Relaxed surfaces of Ga5Fe7Al19 (Pm)

Miller indices refer to the conventional cell with roughly a = 7.6 Å, b = 7.6 Å, c = 7.6 Å, beta = 90.0°. A slab's termination, or an adsorbate's site, needn't be the most stable one. Unless it was free, the lattice is the bulk crystal's, which may come from another functional.

A (100) slab (38 Al, 14 Fe and 10 Ga atoms), relaxed in r2SCAN with the first 25 atoms held:
62
Lattice="7.5508 0 0 0 7.5627 0 0 0 29.1437" pbc="T T F"
Fe 0 3.767 11.643
Al 2.343 7.554 11.775
Al 5.208 7.554 11.775
Al 1.369 2.334 13.137
Al 6.182 2.334 13.137
Ga 3.775 3.767 13.129
Al 1.368 5.205 13.14
Al 6.183 5.205 13.14
Fe 3.775 6.049 13.132
Ga 0 7.549 13.144
Fe 3.775 1.481 13.161
Al 2.344 7.534 14.511
Al 5.206 7.534 14.511
Fe 0 3.783 14.633
Ga 0 1.384 15.529
Al 0 6.185 15.48
Al 2.427 2.406 15.556
Al 5.124 2.406 15.556
Al 2.419 5.106 15.568
Al 5.132 5.106 15.568
Ga 0 3.796 16.924
Fe 3.775 3.755 16.92
Fe 1.494 7.536 16.935
Fe 6.056 7.536 16.935
Ga 3.775 7.559 16.921
Fe 0 3.755 7.259
Ga 0 1.309 7.899
Al 2.156 4.794 7.876
Al 5.395 4.794 7.876
Al 0 6.163 7.98
Al 2.323 2.077 8.185
Al 5.228 2.077 8.185
Ga 3.775 7.35 9.046
Fe 3.775 3.704 9.172
Ga 0 3.749 9.443
Fe 1.479 7.541 9.4
Fe 6.071 7.541 9.4
Al 2.429 5.191 10.573
Al 5.122 5.191 10.573
Al 0 1.354 10.794
Al 2.432 2.461 10.76
Al 5.118 2.461 10.76
Al 0 6.178 10.812
Al 2.442 2.417 18.283
Al 5.109 2.417 18.283
Al 2.445 5.114 18.277
Al 5.106 5.114 18.277
Al 0 1.357 18.384
Al 0 6.171 18.371
Al 2.33 7.544 19.208
Al 5.22 7.544 19.208
Fe 0 3.762 19.332
Fe 3.775 1.477 20.475
Fe 3.775 6.047 20.474
Al 1.433 2.272 20.719
Al 6.118 2.272 20.719
Al 1.433 5.253 20.714
Al 6.118 5.253 20.714
Ga 3.775 3.762 20.828
Ga 0 7.544 21.317
Al 2.455 7.543 21.831
Al 5.096 7.543 21.831

A (001) slab (38 Al, 14 Fe and 10 Ga atoms), relaxed in r2SCAN with the first 25 atoms held:
62
Lattice="7.5508 0 0 0 7.5631 0 0 0 29.1721" pbc="T T F"
Fe 3.775 0.019 11.638
Al 0 2.35 11.772
Al 0 5.234 11.778
Ga 0 0.009 13.138
Al 2.343 1.378 13.141
Al 5.208 1.378 13.141
Fe 1.494 3.782 13.132
Fe 6.056 3.782 13.132
Al 2.344 6.205 13.125
Al 5.206 6.205 13.125
Ga 3.775 3.795 13.154
Al 0 2.342 14.506
Ga 0 5.19 14.539
Fe 3.775 7.558 14.633
Al 1.369 0.02 15.486
Al 6.182 0.02 15.486
Al 2.419 2.452 15.568
Al 5.132 2.452 15.568
Al 2.427 5.165 15.562
Al 5.124 5.165 15.562
Ga 3.775 0.03 16.919
Fe 0 1.516 16.917
Fe 3.775 3.803 16.913
Fe 0 6.089 16.937
Ga 0 3.798 16.954
Fe 3.775 0.004 7.275
Al 1.344 0.004 7.929
Al 6.207 0.004 7.929
Al 2.413 2.244 8.054
Al 5.138 2.244 8.054
Al 2.413 5.327 8.051
Al 5.138 5.327 8.051
Ga 0 3.785 9.029
Fe 3.775 3.786 9.208
Ga 3.775 0 9.442
Fe 0 1.493 9.366
Fe 0 6.078 9.362
Al 2.414 2.442 10.699
Al 5.137 2.442 10.699
Al 2.405 5.121 10.692
Al 5.145 5.121 10.692
Al 1.367 0.004 10.779
Al 6.184 0.004 10.779
Al 2.431 2.474 18.287
Al 5.12 2.474 18.287
Al 2.425 5.139 18.266
Al 5.126 5.139 18.266
Al 1.374 0.022 18.362
Al 6.177 0.022 18.362
Al 0 2.338 19.213
Al 0 5.258 19.217
Fe 3.775 0.018 19.334
Fe 1.498 3.793 20.462
Fe 6.053 3.793 20.462
Al 2.276 1.448 20.714
Al 5.274 1.448 20.714
Al 2.28 6.145 20.702
Al 5.271 6.145 20.702
Ga 3.775 3.795 20.81
Ga 0 0.021 21.29
Al 0 2.493 21.835
Ga 0 5.143 21.855

A (010) slab (38 Al, 14 Fe and 10 Ga atoms), relaxed in r2SCAN with the first 25 atoms held:
62
Lattice="7.5627 0 0 -0.0128 7.5631 0 0 0 29.1159" pbc="T T F"
Fe 7.549 3.794 11.632
Al 5.218 0 11.759
Al 2.334 7.56 11.758
Ga 7.562 0.003 13.126
Fe 3.795 1.493 13.126
Al 6.198 2.339 13.126
Ga 1.396 2.388 13.126
Ga 3.809 3.784 13.126
Al 1.358 5.236 13.126
Al 6.187 5.223 13.126
Fe 3.767 6.066 13.126
Al 5.218 0 14.494
Al 2.334 7.56 14.495
Fe 7.549 3.794 14.621
Al 7.547 1.37 15.471
Al 5.119 2.427 15.545
Al 2.42 5.128 15.545
Al -0.009 6.198 15.469
Al 2.419 2.415 15.553
Al 5.132 5.133 15.555
Fe 1.494 0.021 16.902
Ga 0.009 3.781 16.902
Fe 3.768 3.78 16.902
Ga 3.767 7.552 16.902
Fe 6.049 7.554 16.902
Fe 7.159 3.8 7.258
Al 1.878 4.202 7.6
Al 0.046 1.398 7.928
Al 0.089 6.158 7.997
Al 5.275 2.24 8.128
Al 5.277 5.205 8.084
Al 2.585 1.761 8.306
Fe 3.659 3.736 9.112
Ga 3.708 7.16 9.08
Fe 5.998 7.529 9.324
Fe 1.406 0.033 9.461
Ga 7.197 3.77 9.456
Al 2.138 5.254 10.219
Al 4.845 2.344 10.746
Al 2.167 2.621 10.697
Al 7.428 1.376 10.774
Al 4.836 5.127 10.782
Al 7.397 6.197 10.807
Al 2.442 2.414 18.25
Al 7.548 1.377 18.34
Al 5.107 2.443 18.267
Al 2.432 5.113 18.27
Al 5.103 5.136 18.259
Al 7.549 6.189 18.345
Al 5.232 0.005 19.187
Al 2.318 7.556 19.179
Fe 7.549 3.786 19.31
Fe 3.783 1.503 20.443
Fe 3.757 6.073 20.449
Ga 1.452 2.326 20.686
Al 6.129 2.287 20.696
Al 1.416 5.284 20.698
Al 6.119 5.283 20.695
Ga 3.799 3.792 20.801
Ga 7.536 7.552 21.294
Al 2.441 0.017 21.801
Al 5.091 0.012 21.809

A (10-1) slab (76 Al, 28 Fe and 20 Ga atoms), relaxed in r2SCAN with the first 46 atoms held:
124
Lattice="10.6865 0 0 0 15.1015 0 0 0 24.149" pbc="T T F"
Al 0.005 2.419 10.516
Al 0.005 5.132 10.516
Al 0.005 9.97 10.516
Al 0.005 12.683 10.516
Fe 9.075 0 10.807
Al 7 1.368 10.767
Al 7 6.183 10.767
Fe 9.075 7.551 10.807
Al 7 8.918 10.767
Al 7 13.734 10.767
Al 4.385 2.344 11.446
Fe 6.41 3.775 11.37
Al 4.385 5.206 11.446
Al 4.385 9.895 11.446
Fe 6.41 11.326 11.37
Al 4.385 12.757 11.446
Ga 2.667 0 11.727
Ga 2.667 7.551 11.727
Ga 5.342 0 12.423
Ga 10.661 0 12.448
Al 1.925 2.427 12.431
Al 8.771 2.428 12.431
Fe 0.007 3.775 12.422
Al 1.925 5.124 12.431
Al 8.771 5.122 12.431
Ga 5.342 7.551 12.423
Ga 10.661 7.551 12.448
Al 1.925 9.978 12.431
Al 8.771 9.979 12.431
Fe 0.007 11.326 12.422
Al 1.925 12.675 12.431
Al 8.771 12.673 12.431
Al 7.962 0 13.114
Al 7.962 7.551 13.114
Al 6.307 2.343 13.393
Al 6.307 5.208 13.393
Al 6.307 9.893 13.393
Al 6.307 12.759 13.393
Fe 4.274 3.775 13.468
Fe 4.274 11.326 13.468
Fe 1.606 0 14.057
Al 3.688 1.369 14.089
Al 3.688 6.182 14.089
Fe 1.606 7.551 14.057
Al 3.688 8.919 14.089
Al 3.688 13.733 14.089
Ga 4.687 0.271 6.135
Al 6.422 13.623 6.858
Ga 0.063 0.004 6.967
Ga 0.077 7.53 6.976
Ga 6.388 9.019 6.96
Fe 5.534 3.776 7.056
Fe 5.539 11.301 7.06
Al 7.908 3.864 7.206
Al 7.881 11.315 7.257
Al 6.253 6.019 7.422
Al 3.594 9.98 7.382
Al 6.432 1.652 7.537
Al 3.685 12.74 7.52
Al 2.538 0.025 7.725
Al 3.737 5.137 7.747
Al 2.57 7.541 7.694
Al 3.816 2.357 7.874
Al 0.972 2.317 8.005
Al 0.96 5.231 7.992
Al 0.963 9.868 8.001
Al 0.972 12.767 7.998
Fe 9.863 3.782 8.469
Fe 9.862 11.321 8.485
Al 8.983 1.356 8.616
Al 8.957 6.172 8.614
Al 9.022 8.985 8.588
Al 8.998 13.65 8.566
Fe 7.011 7.69 8.776
Fe 6.98 14.93 8.786
Al 5.515 10.004 9.11
Al 5.724 12.555 9.079
Al 5.652 3.871 9.281
Al 4.665 0.057 9.507
Al 4.705 7.412 9.523
Fe 2.609 6.084 9.74
Al 0.659 7.565 9.734
Fe 2.734 9.024 9.691
Fe 2.653 13.622 9.718
Al 0.629 15.088 9.747
Fe 2.584 1.469 9.778
Ga 2.521 11.319 9.824
Ga 2.425 3.779 9.922
Ga 8.27 3.763 10.047
Ga 8.252 11.314 10.042
Al 0.061 2.458 14.365
Al 0.055 5.09 14.368
Al 0.058 10.014 14.368
Al 0.058 12.642 14.366
Al 10.051 0 15.023
Al 10.051 7.552 15.023
Fe 8.022 1.477 15.057
Fe 8.024 6.073 15.057
Fe 8.015 9.025 15.055
Fe 8.021 13.625 15.051
Al 6.069 -0.001 15.203
Ga 2.734 3.775 15.206
Al 6.068 7.547 15.201
Ga 2.732 11.326 15.206
Ga 7.85 3.775 15.303
Ga 7.853 11.325 15.298
Al 5.263 2.438 15.917
Al 5.262 5.109 15.915
Al 5.266 9.986 15.919
Al 5.261 12.659 15.915
Fe 3.75 -0.001 15.999
Fe 3.751 7.552 15.999
Al 1.756 1.412 16.199
Al 1.755 6.139 16.198
Al 1.753 8.963 16.199
Al 1.754 13.687 16.199
Fe 0.776 3.775 16.429
Fe 0.774 11.326 16.431
Al 9.652 2.294 16.753
Al 9.652 5.256 16.755
Al 9.65 9.844 16.755
Al 9.649 12.806 16.753
Ga 8.317 7.55 16.944
Ga 8.317 15.1 16.944
